Relaxed structures from a DFT study of acetic acid adsorbed on hydroxylated rutile SnO2(110), with 4.7 terminal OH and 4.7 bridging OH per nm²

They can include metastable forms and reference structures, such as a clean host or a free molecule. Learned potentials proposed many of the starting structures, and made any amorphous part.

A slab (C2H28O110Sn48), relaxed in r2SCAN+rVV10 with the first 90 atoms held:
188
Lattice="11.7086 0 0 4.0184 10.9974 0 0 0 36" pbc="T T F"
H 0.828 0.143 5.003
H 3.453 1.976 5.006
H 6.062 3.806 5
H 8.692 5.643 5.003
H 11.317 7.475 5.007
H 13.927 9.304 5.001
O 2.922 1.295 5.444
O 5.537 3.125 5.444
O 8.164 4.962 5.444
O 10.786 6.794 5.445
O 13.402 8.622 5.445
O 4.319 10.459 5.444
H 6.565 1.755 5.693
H 9.187 3.588 5.692
H 11.807 5.422 5.694
H 2.718 7.256 5.695
H 5.341 9.089 5.694
H 7.963 10.921 5.693
O 7.095 1.01 6.107
O 9.716 2.843 6.107
O 12.337 4.676 6.109
O 3.249 6.51 6.108
O 5.871 8.343 6.108
O 8.492 10.176 6.108
O 9.669 0.12 7.24
O 12.29 1.953 7.241
O 3.202 3.786 7.242
O 5.824 5.619 7.24
O 8.445 7.452 7.241
O 11.066 9.284 7.242
Sn 2.659 1.777 7.392
Sn 5.279 3.61 7.392
Sn 7.901 5.443 7.391
Sn 10.522 7.275 7.392
Sn 13.143 9.109 7.392
Sn 4.056 10.942 7.392
Sn 8.5 1.793 7.465
Sn 11.122 3.626 7.466
Sn 2.034 5.459 7.466
Sn 4.655 7.292 7.465
Sn 7.277 9.125 7.465
Sn 9.898 10.958 7.466
O 4.719 1.633 7.638
O 7.339 3.466 7.635
O 9.961 5.299 7.638
O 12.582 7.132 7.638
O 3.494 8.965 7.635
O 6.116 10.798 7.637
O 7.262 0.776 8.745
O 9.883 2.609 8.745
O 12.504 4.442 8.746
O 3.417 6.274 8.745
O 6.038 8.107 8.745
O 8.659 9.94 8.746
O 11.658 0.071 9.449
O 2.571 1.904 9.449
O 5.192 3.738 9.449
O 7.813 5.571 9.449
O 10.434 7.403 9.45
O 13.056 9.236 9.45
Sn 1.314 0.911 10.747
O 5.114 1.058 10.712
Sn 3.936 2.744 10.747
O 7.735 2.891 10.712
Sn 6.556 4.577 10.747
O 10.356 4.724 10.713
Sn 9.178 6.41 10.747
O 12.977 6.557 10.713
Sn 11.799 8.243 10.747
O 3.89 8.39 10.713
Sn 14.42 10.076 10.748
O 6.511 10.223 10.714
Sn 7.173 0.904 10.802
Sn 9.794 2.737 10.802
Sn 12.415 4.57 10.802
Sn 3.328 6.403 10.802
Sn 5.949 8.236 10.802
Sn 8.57 10.069 10.803
O 9.226 0.759 10.857
O 11.847 2.592 10.857
O 2.76 4.425 10.857
O 5.381 6.258 10.858
O 8.002 8.091 10.858
O 10.623 9.924 10.857
O 2.657 1.782 12.054
O 5.278 3.615 12.054
O 7.899 5.448 12.054
O 10.52 7.28 12.055
O 13.141 9.114 12.055
O 4.054 10.947 12.054
O 7.125 0.973 12.85
O 9.746 2.804 12.85
O 12.366 4.637 12.847
O 3.28 6.473 12.847
O 5.9 8.304 12.845
O 8.526 10.139 12.847
O 9.643 0.164 14.046
Sn 11.696 0.018 14.1
Sn 2.609 1.851 14.1
O 12.262 1.997 14.053
Sn 5.232 3.682 14.105
O 3.179 3.829 14.052
Sn 7.85 5.515 14.1
O 5.798 5.661 14.051
Sn 10.472 7.349 14.097
O 8.417 7.494 14.051
Sn 7.242 9.178 14.146
Sn 13.095 9.183 14.1
O 11.04 9.33 14.051
Sn 5.849 0.014 14.159
O 4.668 1.697 14.188
Sn 8.467 1.843 14.156
O 7.29 3.529 14.192
Sn 11.084 3.677 14.158
O 9.907 5.362 14.18
Sn 13.709 5.51 14.151
O 12.532 7.197 14.186
Sn 4.623 7.343 14.155
O 3.444 9.029 14.185
O 6.063 10.863 14.184
O 12.45 4.518 15.445
O 3.368 6.347 15.448
O 5.986 8.193 15.448
O 8.597 10.027 15.445
O 7.207 0.869 15.465
O 9.817 2.688 15.462
O 10.39 7.46 16.146
O 11.611 0.138 16.158
O 2.534 1.963 16.159
O 5.164 3.785 16.166
O 7.77 5.619 16.16
O 13.012 9.314 16.154
O 10.303 4.782 17.239
O 5.074 1.122 17.306
O 12.936 6.62 17.259
O 3.838 8.449 17.267
O 6.468 10.286 17.279
Sn 1.284 0.958 17.434
Sn 3.903 2.79 17.444
O 7.684 2.934 17.393
Sn 9.149 6.457 17.428
Sn 11.771 8.283 17.423
Sn 14.391 10.121 17.441
Sn 7.128 0.955 17.531
Sn 9.756 2.806 17.524
Sn 6.526 4.627 17.451
Sn 12.363 4.646 17.5
Sn 3.288 6.464 17.506
Sn 5.899 8.311 17.506
Sn 8.525 10.132 17.496
O 11.831 2.63 17.642
O 2.719 4.461 17.634
O 5.367 6.314 17.633
O 7.978 8.128 17.65
O 10.59 9.938 17.587
O 9.211 0.804 17.68
O 5.234 3.682 18.746
O 2.685 1.742 18.803
O 7.939 5.419 18.806
O 10.556 7.236 18.786
O 13.169 9.069 18.791
O 4.091 10.905 18.797
H 3.214 1.005 19.219
H 8.489 4.686 19.209
H 11.092 6.484 19.19
H 13.697 8.325 19.205
H 4.622 10.159 19.209
O 12.082 5.116 19.447
O 6.891 1 19.534
O 9.63 3.393 19.463
O 3.036 6.944 19.455
O 5.64 8.781 19.459
O 8.31 10.599 19.459
H 5.471 3.521 19.712
H 6.112 0.466 19.77
H 11.48 4.455 19.826
H 2.527 6.256 19.906
H 5.099 8.101 19.886
H 7.815 9.908 19.919
H 9.283 2.741 20.087
H 7.324 1.803 20.619
O 5.964 3.696 21.19
O 7.747 2.351 21.414
C 7.019 3.39 21.741
H 8.447 4.772 22.449
C 7.599 4.21 22.85
H 6.86 4.908 23.23
H 7.982 3.569 23.642

A slab (C2H28O110Sn48), relaxed in r2SCAN+rVV10 with the first 90 atoms held:
188
Lattice="11.7086 0 0 4.0184 10.9974 0 0 0 36" pbc="T T F"
H 0.828 0.143 5.003
H 3.453 1.976 5.006
H 6.062 3.806 5
H 8.692 5.643 5.003
H 11.317 7.475 5.007
H 13.927 9.304 5.001
O 2.922 1.295 5.444
O 5.537 3.125 5.444
O 8.164 4.962 5.444
O 10.786 6.794 5.445
O 13.402 8.622 5.445
O 4.319 10.459 5.444
H 6.565 1.755 5.693
H 9.187 3.588 5.692
H 11.807 5.422 5.694
H 2.718 7.256 5.695
H 5.341 9.089 5.694
H 7.963 10.921 5.693
O 7.095 1.01 6.107
O 9.716 2.843 6.107
O 12.337 4.676 6.109
O 3.249 6.51 6.108
O 5.871 8.343 6.108
O 8.492 10.176 6.108
O 9.669 0.12 7.24
O 12.29 1.953 7.241
O 3.202 3.786 7.242
O 5.824 5.619 7.24
O 8.445 7.452 7.241
O 11.066 9.284 7.242
Sn 2.659 1.777 7.392
Sn 5.279 3.61 7.392
Sn 7.901 5.443 7.391
Sn 10.522 7.275 7.392
Sn 13.143 9.109 7.392
Sn 4.056 10.942 7.392
Sn 8.5 1.793 7.465
Sn 11.122 3.626 7.466
Sn 2.034 5.459 7.466
Sn 4.655 7.292 7.465
Sn 7.277 9.125 7.465
Sn 9.898 10.958 7.466
O 4.719 1.633 7.638
O 7.339 3.466 7.635
O 9.961 5.299 7.638
O 12.582 7.132 7.638
O 3.494 8.965 7.635
O 6.116 10.798 7.637
O 7.262 0.776 8.745
O 9.883 2.609 8.745
O 12.504 4.442 8.746
O 3.417 6.274 8.745
O 6.038 8.107 8.745
O 8.659 9.94 8.746
O 11.658 0.071 9.449
O 2.571 1.904 9.449
O 5.192 3.738 9.449
O 7.813 5.571 9.449
O 10.434 7.403 9.45
O 13.056 9.236 9.45
Sn 1.314 0.911 10.747
O 5.114 1.058 10.712
Sn 3.936 2.744 10.747
O 7.735 2.891 10.712
Sn 6.556 4.577 10.747
O 10.356 4.724 10.713
Sn 9.178 6.41 10.747
O 12.977 6.557 10.713
Sn 11.799 8.243 10.747
O 3.89 8.39 10.713
Sn 14.42 10.076 10.748
O 6.511 10.223 10.714
Sn 7.173 0.904 10.802
Sn 9.794 2.737 10.802
Sn 12.415 4.57 10.802
Sn 3.328 6.403 10.802
Sn 5.949 8.236 10.802
Sn 8.57 10.069 10.803
O 9.226 0.759 10.857
O 11.847 2.592 10.857
O 2.76 4.425 10.857
O 5.381 6.258 10.858
O 8.002 8.091 10.858
O 10.623 9.924 10.857
O 2.657 1.782 12.054
O 5.278 3.615 12.054
O 7.899 5.448 12.054
O 10.52 7.28 12.055
O 13.141 9.114 12.055
O 4.054 10.947 12.054
O 7.125 0.972 12.85
O 9.745 2.804 12.847
O 12.368 4.639 12.847
O 3.278 6.471 12.845
O 5.904 8.306 12.846
O 8.523 10.138 12.851
O 11.04 9.329 14.047
Sn 11.696 0.019 14.101
O 9.641 0.164 14.054
Sn 2.61 1.849 14.105
O 12.266 1.996 14.052
Sn 5.229 3.683 14.1
O 3.177 3.828 14.051
Sn 7.851 5.516 14.096
O 5.796 5.662 14.05
Sn 4.621 7.345 14.146
Sn 10.473 7.35 14.1
O 8.419 7.497 14.051
Sn 13.093 9.182 14.101
Sn 5.846 0.01 14.156
O 4.668 1.697 14.193
Sn 8.463 1.845 14.158
O 7.286 3.529 14.18
Sn 11.088 3.677 14.151
O 9.911 5.364 14.186
Sn 13.71 5.511 14.155
O 12.532 7.196 14.185
O 3.442 9.031 14.184
Sn 7.246 9.179 14.159
O 6.065 10.861 14.188
O 9.829 2.685 15.445
O 12.455 4.514 15.448
O 3.365 6.36 15.447
O 5.976 8.194 15.444
O 7.196 0.855 15.462
O 8.604 10.034 15.465
O 7.768 5.627 16.146
O 11.621 0.13 16.159
O 2.543 1.953 16.166
O 5.149 3.786 16.16
O 10.391 7.481 16.154
O 13.008 9.303 16.158
O 7.682 2.949 17.239
O 10.315 4.787 17.258
O 12.926 6.617 17.267
O 3.847 8.454 17.278
O 6.471 10.286 17.306
Sn 1.282 0.958 17.444
O 5.063 1.102 17.393
Sn 6.528 4.624 17.428
Sn 9.15 6.45 17.423
Sn 11.77 8.288 17.441
Sn 14.39 10.122 17.435
Sn 7.135 0.973 17.524
Sn 3.905 2.795 17.451
Sn 9.742 2.813 17.5
Sn 12.375 4.632 17.506
Sn 3.278 6.479 17.506
Sn 5.904 8.299 17.495
Sn 8.525 10.119 17.531
O 9.21 0.797 17.642
O 11.807 2.628 17.634
O 2.746 4.481 17.632
O 5.356 6.295 17.65
O 7.969 8.105 17.587
O 10.609 9.969 17.68
O 2.612 1.849 18.746
O 5.318 3.586 18.805
O 7.935 5.403 18.785
O 10.548 7.237 18.791
O 13.178 9.073 18.797
O 4.082 10.907 18.803
H 5.868 2.853 19.209
H 8.471 4.652 19.19
H 11.075 6.493 19.205
H 13.71 8.326 19.209
H 4.611 10.17 19.219
O 9.46 3.283 19.447
O 7.008 1.56 19.463
O 12.124 5.111 19.455
O 3.018 6.949 19.458
O 5.689 8.767 19.458
O 8.288 10.166 19.534
H 2.851 1.688 19.711
H 8.857 2.623 19.826
H 7.509 9.632 19.77
H 11.616 4.423 19.907
H 2.477 6.268 19.885
H 5.194 8.075 19.919
H 6.662 0.908 20.088
H 8.723 10.967 20.619
O 3.348 1.867 21.187
O 5.129 0.518 21.412
C 4.404 1.56 21.737
H 5.82 2.961 22.428
C 4.989 2.384 22.841
H 4.245 3.07 23.235
H 5.393 1.746 23.625

A slab (C2H28O110Sn48), relaxed in r2SCAN+rVV10 with the first 90 atoms held:
188
Lattice="11.7086 0 0 4.0184 10.9974 0 0 0 36" pbc="T T F"
H 0.828 0.143 5.003
H 3.453 1.976 5.006
H 6.062 3.806 5
H 8.692 5.643 5.003
H 11.317 7.475 5.007
H 13.927 9.304 5.001
O 2.922 1.295 5.444
O 5.537 3.125 5.444
O 8.164 4.962 5.444
O 10.786 6.794 5.445
O 13.402 8.622 5.445
O 4.319 10.459 5.444
H 6.565 1.755 5.693
H 9.187 3.588 5.692
H 11.807 5.422 5.694
H 2.718 7.256 5.695
H 5.341 9.089 5.694
H 7.963 10.921 5.693
O 7.095 1.01 6.107
O 9.716 2.843 6.107
O 12.337 4.676 6.109
O 3.249 6.51 6.108
O 5.871 8.343 6.108
O 8.492 10.176 6.108
O 9.669 0.12 7.24
O 12.29 1.953 7.241
O 3.202 3.786 7.242
O 5.824 5.619 7.24
O 8.445 7.452 7.241
O 11.066 9.284 7.242
Sn 2.659 1.777 7.392
Sn 5.279 3.61 7.392
Sn 7.901 5.443 7.391
Sn 10.522 7.275 7.392
Sn 13.143 9.109 7.392
Sn 4.056 10.942 7.392
Sn 8.5 1.793 7.465
Sn 11.122 3.626 7.466
Sn 2.034 5.459 7.466
Sn 4.655 7.292 7.465
Sn 7.277 9.125 7.465
Sn 9.898 10.958 7.466
O 4.719 1.633 7.638
O 7.339 3.466 7.635
O 9.961 5.299 7.638
O 12.582 7.132 7.638
O 3.494 8.965 7.635
O 6.116 10.798 7.637
O 7.262 0.776 8.745
O 9.883 2.609 8.745
O 12.504 4.442 8.746
O 3.417 6.274 8.745
O 6.038 8.107 8.745
O 8.659 9.94 8.746
O 11.658 0.071 9.449
O 2.571 1.904 9.449
O 5.192 3.738 9.449
O 7.813 5.571 9.449
O 10.434 7.403 9.45
O 13.056 9.236 9.45
Sn 1.314 0.911 10.747
O 5.114 1.058 10.712
Sn 3.936 2.744 10.747
O 7.735 2.891 10.712
Sn 6.556 4.577 10.747
O 10.356 4.724 10.713
Sn 9.178 6.41 10.747
O 12.977 6.557 10.713
Sn 11.799 8.243 10.747
O 3.89 8.39 10.713
Sn 14.42 10.076 10.748
O 6.511 10.223 10.714
Sn 7.173 0.904 10.802
Sn 9.794 2.737 10.802
Sn 12.415 4.57 10.802
Sn 3.328 6.403 10.802
Sn 5.949 8.236 10.802
Sn 8.57 10.069 10.803
O 9.226 0.759 10.857
O 11.847 2.592 10.857
O 2.76 4.425 10.857
O 5.381 6.258 10.858
O 8.002 8.091 10.858
O 10.623 9.924 10.857
O 2.657 1.782 12.054
O 5.278 3.615 12.054
O 7.899 5.448 12.054
O 10.52 7.28 12.055
O 13.141 9.114 12.055
O 4.054 10.947 12.054
O 7.124 0.977 12.847
O 9.742 2.808 12.847
O 12.366 4.643 12.846
O 3.279 6.477 12.848
O 8.518 10.138 12.849
O 5.9 8.308 12.851
O 9.642 0.165 14.044
O 12.261 1.998 14.043
O 3.175 3.833 14.042
O 5.797 5.663 14.042
O 8.416 7.496 14.047
O 11.042 9.329 14.047
Sn 11.695 0.019 14.101
Sn 2.607 1.853 14.098
Sn 5.229 3.686 14.099
Sn 11.086 3.678 14.149
Sn 7.849 5.518 14.1
Sn 10.47 7.351 14.1
Sn 13.093 9.185 14.102
Sn 5.845 0.013 14.15
O 4.667 1.699 14.189
Sn 8.466 1.846 14.156
O 7.288 3.531 14.189
O 9.908 5.364 14.19
Sn 13.71 5.513 14.153
O 12.531 7.198 14.191
Sn 4.623 7.345 14.155
O 3.443 9.03 14.195
Sn 7.239 9.177 14.164
O 6.063 10.863 14.185
O 7.213 0.847 15.45
O 12.449 4.519 15.445
O 8.617 10.011 15.448
O 9.833 2.687 15.454
O 3.366 6.355 15.455
O 5.979 8.177 15.463
O 11.602 0.143 16.159
O 2.515 1.984 16.15
O 5.141 3.819 16.154
O 7.76 5.643 16.157
O 10.385 7.47 16.155
O 13.012 9.31 16.163
O 6.463 10.292 17.206
O 5.068 1.122 17.254
O 7.686 2.951 17.262
O 10.31 4.787 17.282
O 12.926 6.622 17.261
O 3.834 8.442 17.318
Sn 1.286 0.957 17.434
Sn 3.903 2.79 17.429
Sn 6.523 4.626 17.436
Sn 9.142 6.459 17.439
Sn 11.762 8.294 17.429
Sn 14.391 10.127 17.448
Sn 7.123 0.976 17.506
Sn 9.745 2.807 17.512
Sn 12.368 4.638 17.495
Sn 3.278 6.468 17.512
Sn 5.903 8.317 17.529
Sn 8.515 10.143 17.503
O 2.733 4.46 17.633
O 7.983 8.131 17.645
O 9.199 0.799 17.667
O 11.823 2.635 17.664
O 5.35 6.302 17.699
O 10.596 9.967 17.661
O 2.692 1.741 18.786
O 5.315 3.564 18.785
O 7.934 5.396 18.792
O 10.548 7.25 18.794
O 13.158 9.084 18.804
O 4.089 10.909 18.796
H 3.228 0.99 19.194
H 5.84 2.81 19.191
H 8.466 4.649 19.202
H 11.075 6.511 19.212
H 13.67 8.355 19.242
H 4.623 10.169 19.228
O 12.163 5.155 19.45
O 5.721 8.918 19.433
O 8.229 10.624 19.444
O 6.857 1.459 19.459
O 9.473 3.277 19.463
O 2.901 6.79 19.495
H 13.86 6.203 19.719
H 7.617 9.972 19.826
H 6.332 0.776 19.9
H 8.941 2.589 19.888
H 11.724 4.459 19.956
H 5.699 8.181 20.084
H 3.966 6.079 20.591
O 6.133 6.876 21.106
O 4.437 5.408 21.164
H 6.641 3.901 21.401
C 5.678 5.787 21.412
C 6.481 4.726 22.099
H 7.438 5.128 22.416
H 5.928 4.321 22.947

A slab (C2H28O110Sn48), relaxed in r2SCAN+rVV10 with the first 90 atoms held:
188
Lattice="11.7086 0 0 4.0184 10.9974 0 0 0 36" pbc="T T F"
H 0.828 0.143 5.003
H 3.453 1.976 5.006
H 6.062 3.806 5
H 8.692 5.643 5.003
H 11.317 7.475 5.007
H 13.927 9.304 5.001
O 2.922 1.295 5.444
O 5.537 3.125 5.444
O 8.164 4.962 5.444
O 10.786 6.794 5.445
O 13.402 8.622 5.445
O 4.319 10.459 5.444
H 6.565 1.755 5.693
H 9.187 3.588 5.692
H 11.807 5.422 5.694
H 2.718 7.256 5.695
H 5.341 9.089 5.694
H 7.963 10.921 5.693
O 7.095 1.01 6.107
O 9.716 2.843 6.107
O 12.337 4.676 6.109
O 3.249 6.51 6.108
O 5.871 8.343 6.108
O 8.492 10.176 6.108
O 9.669 0.12 7.24
O 12.29 1.953 7.241
O 3.202 3.786 7.242
O 5.824 5.619 7.24
O 8.445 7.452 7.241
O 11.066 9.284 7.242
Sn 2.659 1.777 7.392
Sn 5.279 3.61 7.392
Sn 7.901 5.443 7.391
Sn 10.522 7.275 7.392
Sn 13.143 9.109 7.392
Sn 4.056 10.942 7.392
Sn 8.5 1.793 7.465
Sn 11.122 3.626 7.466
Sn 2.034 5.459 7.466
Sn 4.655 7.292 7.465
Sn 7.277 9.125 7.465
Sn 9.898 10.958 7.466
O 4.719 1.633 7.638
O 7.339 3.466 7.635
O 9.961 5.299 7.638
O 12.582 7.132 7.638
O 3.494 8.965 7.635
O 6.116 10.798 7.637
O 7.262 0.776 8.745
O 9.883 2.609 8.745
O 12.504 4.442 8.746
O 3.417 6.274 8.745
O 6.038 8.107 8.745
O 8.659 9.94 8.746
O 11.658 0.071 9.449
O 2.571 1.904 9.449
O 5.192 3.738 9.449
O 7.813 5.571 9.449
O 10.434 7.403 9.45
O 13.056 9.236 9.45
Sn 1.314 0.911 10.747
O 5.114 1.058 10.712
Sn 3.936 2.744 10.747
O 7.735 2.891 10.712
Sn 6.556 4.577 10.747
O 10.356 4.724 10.713
Sn 9.178 6.41 10.747
O 12.977 6.557 10.713
Sn 11.799 8.243 10.747
O 3.89 8.39 10.713
Sn 14.42 10.076 10.748
O 6.511 10.223 10.714
Sn 7.173 0.904 10.802
Sn 9.794 2.737 10.802
Sn 12.415 4.57 10.802
Sn 3.328 6.403 10.802
Sn 5.949 8.236 10.802
Sn 8.57 10.069 10.803
O 9.226 0.759 10.857
O 11.847 2.592 10.857
O 2.76 4.425 10.857
O 5.381 6.258 10.858
O 8.002 8.091 10.858
O 10.623 9.924 10.857
O 2.657 1.782 12.054
O 5.278 3.615 12.054
O 7.899 5.448 12.054
O 10.52 7.28 12.055
O 13.141 9.114 12.055
O 4.054 10.947 12.054
O 7.122 0.978 12.847
O 9.745 2.809 12.848
O 12.367 4.642 12.85
O 3.278 6.473 12.85
O 5.896 8.306 12.848
O 8.519 10.143 12.847
O 9.64 0.164 14.044
O 12.265 1.999 14.045
O 3.175 3.828 14.045
O 5.797 5.663 14.046
O 8.42 7.498 14.041
O 11.039 9.33 14.041
Sn 11.694 0.021 14.1
Sn 2.607 1.851 14.1
Sn 5.228 3.685 14.097
Sn 7.851 5.52 14.097
Sn 10.472 7.351 14.102
Sn 7.242 9.177 14.15
Sn 13.091 9.183 14.103
Sn 5.846 0.013 14.152
O 4.666 1.697 14.19
Sn 8.466 1.846 14.153
O 7.288 3.532 14.191
Sn 11.089 3.681 14.157
O 9.909 5.365 14.187
Sn 13.709 5.511 14.159
O 12.531 7.197 14.193
Sn 4.619 7.344 14.16
O 3.442 9.031 14.19
O 6.063 10.863 14.192
O 9.836 2.675 15.449
O 5.993 8.182 15.448
O 8.609 10.014 15.45
O 7.209 0.85 15.452
O 12.454 4.519 15.459
O 3.365 6.344 15.457
O 11.603 0.153 16.156
O 2.519 1.977 16.162
O 5.139 3.806 16.151
O 7.766 5.651 16.15
O 10.386 7.482 16.158
O 12.994 9.313 16.161
O 10.296 4.781 17.239
O 3.839 8.457 17.223
O 5.06 1.12 17.272
O 7.686 2.951 17.255
O 12.935 6.622 17.286
O 6.462 10.288 17.267
Sn 1.278 0.961 17.438
Sn 3.899 2.797 17.434
Sn 6.529 4.627 17.417
Sn 9.147 6.46 17.437
Sn 14.387 10.121 17.434
Sn 7.123 0.977 17.509
Sn 9.746 2.808 17.503
Sn 12.361 4.648 17.521
Sn 3.282 6.479 17.521
Sn 5.895 8.309 17.503
Sn 11.766 8.289 17.45
Sn 8.522 10.137 17.502
O 5.364 6.295 17.643
O 9.198 0.8 17.666
O 11.823 2.634 17.671
O 2.731 4.467 17.67
O 7.973 8.134 17.669
O 10.596 9.968 17.672
O 2.699 1.725 18.814
O 5.32 3.576 18.781
O 7.925 5.404 18.791
O 10.546 7.237 18.794
O 13.178 9.072 18.8
O 4.087 10.902 18.794
H 3.245 0.948 19.168
H 5.851 2.819 19.186
H 8.458 4.655 19.197
H 11.075 6.468 19.198
H 13.707 8.335 19.229
H 4.622 10.147 19.193
O 12.001 5.138 19.442
O 3.13 7.04 19.45
O 6.858 1.486 19.456
O 9.474 3.286 19.454
O 5.586 8.764 19.451
O 8.246 10.631 19.453
H 4.932 8.127 19.791
H 6.315 0.824 19.907
H 8.94 2.601 19.882
H 11.472 4.45 19.87
H 7.734 9.944 19.902
H 2.946 6.285 20.044
O 3.045 4.683 20.909
H 3.173 2.437 20.981
H 5.525 5.553 21.072
O 4.03 2.729 21.336
C 4.028 4.07 21.264
H 6.141 3.974 21.642
C 5.32 4.684 21.695
H 5.214 5.025 22.727

A slab (H24O108Sn48), relaxed in r2SCAN+rVV10 with the first 90 atoms held:
180
Lattice="11.7086 0 0 4.0184 10.9974 0 0 0 32" pbc="T T F"
H 0.828 0.143 5.003
H 3.453 1.976 5.006
H 6.062 3.806 5
H 8.692 5.643 5.003
H 11.317 7.475 5.007
H 13.927 9.304 5.001
O 2.922 1.295 5.444
O 5.537 3.125 5.444
O 8.164 4.962 5.444
O 10.786 6.794 5.445
O 13.402 8.622 5.445
O 4.319 10.459 5.444
H 6.565 1.755 5.693
H 9.187 3.588 5.692
H 11.807 5.422 5.694
H 2.718 7.256 5.695
H 5.341 9.089 5.694
H 7.963 10.921 5.693
O 7.095 1.01 6.107
O 9.716 2.843 6.107
O 12.337 4.676 6.109
O 3.249 6.51 6.108
O 5.871 8.343 6.108
O 8.492 10.176 6.108
O 9.669 0.12 7.24
O 12.29 1.953 7.241
O 3.202 3.786 7.242
O 5.824 5.619 7.24
O 8.445 7.452 7.241
O 11.066 9.284 7.242
Sn 2.659 1.777 7.392
Sn 5.279 3.61 7.392
Sn 7.901 5.443 7.391
Sn 10.522 7.275 7.392
Sn 13.143 9.109 7.392
Sn 4.056 10.942 7.392
Sn 8.5 1.793 7.465
Sn 11.122 3.626 7.466
Sn 2.034 5.459 7.466
Sn 4.655 7.292 7.465
Sn 7.277 9.125 7.465
Sn 9.898 10.958 7.466
O 4.719 1.633 7.638
O 7.339 3.466 7.635
O 9.961 5.299 7.638
O 12.582 7.132 7.638
O 3.494 8.965 7.635
O 6.116 10.798 7.637
O 7.262 0.776 8.745
O 9.883 2.609 8.745
O 12.504 4.442 8.746
O 3.417 6.274 8.745
O 6.038 8.107 8.745
O 8.659 9.94 8.746
O 11.658 0.071 9.449
O 2.571 1.904 9.449
O 5.192 3.738 9.449
O 7.813 5.571 9.449
O 10.434 7.403 9.45
O 13.056 9.236 9.45
Sn 1.314 0.911 10.747
O 5.114 1.058 10.712
Sn 3.936 2.744 10.747
O 7.735 2.891 10.712
Sn 6.556 4.577 10.747
O 10.356 4.724 10.713
Sn 9.178 6.41 10.747
O 12.977 6.557 10.713
Sn 11.799 8.243 10.747
O 3.89 8.39 10.713
Sn 14.42 10.076 10.748
O 6.511 10.223 10.714
Sn 7.173 0.904 10.802
Sn 9.794 2.737 10.802
Sn 12.415 4.57 10.802
Sn 3.328 6.403 10.802
Sn 5.949 8.236 10.802
Sn 8.57 10.069 10.803
O 9.226 0.759 10.857
O 11.847 2.592 10.857
O 2.76 4.425 10.857
O 5.381 6.258 10.858
O 8.002 8.091 10.858
O 10.623 9.924 10.857
O 2.657 1.782 12.054
O 5.278 3.615 12.054
O 7.899 5.448 12.054
O 10.52 7.28 12.055
O 13.141 9.114 12.055
O 4.054 10.947 12.054
O 7.123 0.976 12.848
O 9.744 2.808 12.848
O 12.365 4.641 12.848
O 3.278 6.475 12.848
O 5.899 8.307 12.848
O 8.52 10.14 12.848
O 9.642 0.165 14.046
O 12.263 1.998 14.045
O 3.175 3.83 14.045
O 5.796 5.663 14.046
O 8.417 7.496 14.046
O 11.039 9.329 14.046
Sn 11.695 0.02 14.101
Sn 2.607 1.852 14.1
Sn 5.228 3.685 14.101
Sn 7.849 5.518 14.1
Sn 10.47 7.351 14.101
Sn 13.092 9.184 14.101
Sn 5.844 0.013 14.155
O 4.666 1.699 14.19
Sn 8.466 1.846 14.155
O 7.287 3.532 14.19
Sn 11.087 3.679 14.155
O 9.908 5.364 14.19
Sn 13.708 5.512 14.155
O 12.53 7.197 14.19
Sn 4.62 7.345 14.155
O 3.442 9.03 14.19
Sn 7.242 9.177 14.155
O 6.063 10.863 14.19
O 7.21 0.851 15.452
O 9.831 2.684 15.453
O 12.452 4.518 15.453
O 3.364 6.35 15.452
O 5.985 8.183 15.453
O 8.606 10.016 15.453
O 11.607 0.145 16.157
O 2.519 1.978 16.157
O 5.141 3.81 16.157
O 7.762 5.644 16.157
O 10.383 7.476 16.157
O 13.004 9.309 16.157
O 5.063 1.119 17.267
O 7.684 2.952 17.265
O 10.305 4.785 17.267
O 12.926 6.618 17.268
O 3.838 8.451 17.265
O 6.46 10.284 17.267
Sn 1.281 0.96 17.438
Sn 3.902 2.793 17.437
Sn 6.524 4.625 17.436
Sn 9.145 6.459 17.438
Sn 11.765 8.291 17.438
Sn 14.387 10.124 17.437
Sn 7.123 0.975 17.509
Sn 9.744 2.808 17.511
Sn 12.365 4.641 17.51
Sn 3.277 6.475 17.51
Sn 5.898 8.307 17.511
Sn 8.52 10.139 17.511
O 9.2 0.8 17.659
O 11.821 2.633 17.661
O 2.734 4.466 17.661
O 5.355 6.298 17.66
O 7.976 8.132 17.662
O 10.597 9.965 17.66
O 2.687 1.742 18.796
O 5.309 3.574 18.795
O 7.928 5.408 18.795
O 10.55 7.24 18.796
O 13.171 9.075 18.796
O 4.084 10.906 18.795
H 3.218 0.997 19.209
H 5.841 2.828 19.206
H 8.458 4.662 19.208
H 11.081 6.493 19.208
H 13.701 8.329 19.208
H 4.614 10.16 19.208
O 6.87 1.457 19.459
O 9.481 3.285 19.46
O 12.103 5.122 19.459
O 3.022 6.956 19.459
O 5.636 8.787 19.459
O 8.261 10.621 19.459
H 6.345 0.777 19.903
H 8.947 2.606 19.896
H 11.575 4.441 19.899
H 2.495 6.275 19.901
H 5.105 8.106 19.897
H 7.733 9.94 19.901
